Relaxed structures: Hf6GaSb2

Films of Hf6GaSb2 with (10-10) faces were cut to different thicknesses. Each has the bulk's composition, and bare surfaces. Indices refer to the conventional cell of the ordered crystal (P-62m). The in-plane lattice was held at the bulk's, and all atoms relaxed.

Hf6GaSb2 (P-62m), relaxed in r2SCAN+D3(BJ)-ATM:
{"group": "P-62m", "cell": {"a": 7.496, "c": 3.863}, "sites": [["Ga", "1a", 0, 0, 0], ["Hf", "3f", 0, 0.4002, 0], ["Hf", "3g", 0, 0.7563, 0.5], ["Sb", "2d", "1/3", "2/3", 0.5]]}

The (10-10) surface of Hf6GaSb2 (P-62m), 6.5 Å film, relaxed in r2SCAN:
9
Lattice="7.5153 0 0 0 3.8798 0 0 0 18.179" pbc="T T F"
Hf 5.337 0 6.837
Sb 0.052 1.94 6.841
Hf 2.864 1.94 7.408
Hf 0.7 0 9.089
Ga 3.59 0 9.089
Hf 5.508 1.94 9.089
Hf 2.864 1.94 10.771
Hf 5.337 0 11.342
Sb 0.052 1.94 11.338

The (10-10) surface of Hf6GaSb2 (P-62m), 6.5 Å film, relaxed in PBEsol:
9
Lattice="7.4768 0 0 0 3.8276 0 0 0 18.179" pbc="T T F"
Hf 5.282 0 6.833
Sb 0.046 1.914 6.856
Hf 2.84 1.914 7.409
Hf 0.736 0 9.089
Ga 3.592 0 9.089
Hf 5.504 1.914 9.089
Hf 2.84 1.914 10.77
Hf 5.282 0 11.346
Sb 0.046 1.914 11.323

The (10-10) surface of Hf6GaSb2 (P-62m), 6.5 Å film, relaxed in r2SCAN+D3(BJ)-ATM:
9
Lattice="7.4957 0 0 0 3.8631 0 0 0 18.179" pbc="T T F"
Hf 5.315 0 6.827
Sb 0.051 1.932 6.844
Hf 2.857 1.932 7.401
Hf 0.704 0 9.089
Ga 3.585 0 9.089
Hf 5.499 1.932 9.089
Hf 2.857 1.932 10.778
Sb 0.051 1.932 11.335
Hf 5.315 0 11.352

The (10-10) surface of Hf6GaSb2 (P-62m), 13.0 Å film, relaxed in r2SCAN:
18
Lattice="7.5153 0 0 0 3.8798 0 0 0 24.6541" pbc="T T F"
Hf 5.316 0 6.753
Sb 0.045 1.94 6.83
Hf 2.879 1.94 7.38
Hf 0.74 0 9.047
Ga 3.689 0 9.046
Hf 5.566 1.94 9.084
Hf 2.834 1.94 10.662
Sb 7.505 1.94 11.24
Hf 5.246 0 11.677
Hf 1.489 0 12.977
Sb 3.748 1.94 13.414
Hf 6.591 1.94 13.992
Hf 4.498 0 15.607
Ga 7.446 0 15.608
Hf 1.808 1.94 15.57
Hf 6.636 1.94 17.274
Sb 3.802 1.94 17.824
Hf 1.558 0 17.901

The (10-10) surface of Hf6GaSb2 (P-62m), 13.0 Å film, relaxed in PBEsol:
18
Lattice="7.4768 0 0 0 3.8276 0 0 0 24.6541" pbc="T T F"
Hf 5.264 0 6.781
Sb 0.039 1.914 6.85
Hf 2.849 1.914 7.413
Hf 0.752 0 9.062
Ga 3.679 0 9.072
Hf 5.554 1.914 9.092
Hf 2.817 1.914 10.682
Sb 7.471 1.914 11.242
Hf 5.221 0 11.682
Hf 1.482 0 12.972
Sb 3.732 1.914 13.412
Hf 6.556 1.914 13.972
Hf 4.491 0 15.592
Ga 7.417 0 15.583
Hf 1.815 1.914 15.562
Hf 6.587 1.914 17.241
Sb 3.778 1.914 17.804
Hf 1.526 0 17.873

The (10-10) surface of Hf6GaSb2 (P-62m), 13.0 Å film, relaxed in r2SCAN+D3(BJ)-ATM:
18
Lattice="7.4957 0 0 0 3.8631 0 0 0 24.6541" pbc="T T F"
Hf 5.296 0 6.753
Sb 0.044 1.932 6.838
Hf 2.869 1.932 7.382
Hf 0.738 0 9.056
Ga 3.681 0 9.051
Hf 5.556 1.932 9.09
Hf 2.826 1.932 10.667
Sb 7.486 1.932 11.243
Hf 5.234 0 11.681
Hf 1.486 0 12.973
Sb 3.738 1.932 13.411
Hf 6.573 1.932 13.987
Hf 4.486 0 15.598
Ga 7.429 0 15.603
Hf 1.808 1.932 15.564
Hf 6.617 1.932 17.272
Sb 3.792 1.932 17.816
Hf 1.548 0 17.901

The (10-10) surface of Hf6GaSb2 (P-62m), 19.4 Å film, relaxed in r2SCAN:
27
Lattice="7.5153 0 0 0 3.8798 0 0 0 31.1291" pbc="T T F"
Hf 5.326 0 6.736
Sb 0.053 1.94 6.813
Hf 2.888 1.94 7.365
Hf 0.749 0 9.03
Ga 3.699 0 9.027
Hf 5.573 1.94 9.069
Hf 2.837 1.94 10.64
Sb 7.511 1.94 11.223
Hf 5.249 0 11.657
Hf 1.491 0 12.958
Sb 3.743 1.94 13.394
Hf 6.587 1.94 13.977
Hf 4.493 0 15.565
Ga 7.497 0 15.565
Hf 1.813 1.94 15.565
Hf 6.587 1.94 17.152
Sb 3.743 1.94 17.735
Hf 1.491 0 18.171
Hf 5.249 0 19.472
Sb 7.511 1.94 19.906
Hf 2.837 1.94 20.489
Hf 0.749 0 22.1
Ga 3.699 0 22.102
Hf 5.573 1.94 22.061
Hf 2.888 1.94 23.764
Sb 0.053 1.94 24.316
Hf 5.326 0 24.393

The (10-10) surface of Hf6GaSb2 (P-62m), 19.4 Å film, relaxed in PBEsol:
27
Lattice="7.4768 0 0 0 3.8276 0 0 0 31.1291" pbc="T T F"
Hf 5.275 0 6.78
Sb 0.05 1.914 6.849
Hf 2.859 1.914 7.415
Hf 0.76 0 9.064
Ga 3.69 0 9.07
Hf 5.562 1.914 9.091
Hf 2.818 1.914 10.674
Sb 7.473 1.914 11.242
Hf 5.223 0 11.68
Hf 1.483 0 12.971
Sb 3.725 1.914 13.406
Hf 6.55 1.914 13.973
Hf 4.47 0 15.565
Ga 7.456 0 15.565
Hf 1.813 1.914 15.565
Hf 6.55 1.914 17.156
Sb 3.725 1.914 17.723
Hf 1.483 0 18.158
Hf 5.223 0 19.449
Sb 7.473 1.914 19.887
Hf 2.818 1.914 20.455
Hf 5.562 1.914 22.038
Hf 0.76 0 22.065
Ga 3.69 0 22.059
Hf 2.859 1.914 23.714
Hf 5.275 0 24.349
Sb 0.05 1.914 24.28

The (10-10) surface of Hf6GaSb2 (P-62m), 19.4 Å film, relaxed in r2SCAN+D3(BJ)-ATM:
27
Lattice="7.4957 0 0 0 3.8631 0 0 0 31.1291" pbc="T T F"
Hf 5.306 0 6.746
Sb 0.053 1.932 6.829
Hf 2.878 1.932 7.376
Hf 0.747 0 9.048
Ga 3.691 0 9.042
Hf 5.563 1.932 9.082
Hf 2.829 1.932 10.653
Sb 7.491 1.932 11.235
Hf 5.236 0 11.669
Hf 1.489 0 12.963
Sb 3.733 1.932 13.399
Hf 6.569 1.932 13.98
Hf 4.48 0 15.565
Ga 7.478 0 15.565
Hf 1.811 1.932 15.565
Hf 6.569 1.932 17.15
Sb 3.733 1.932 17.73
Hf 1.489 0 18.167
Hf 5.236 0 19.46
Sb 7.491 1.932 19.894
Hf 2.829 1.932 20.476
Hf 5.563 1.932 22.047
Hf 0.747 0 22.081
Ga 3.691 0 22.087
Hf 2.878 1.932 23.753
Sb 0.053 1.932 24.3
Hf 5.306 0 24.383
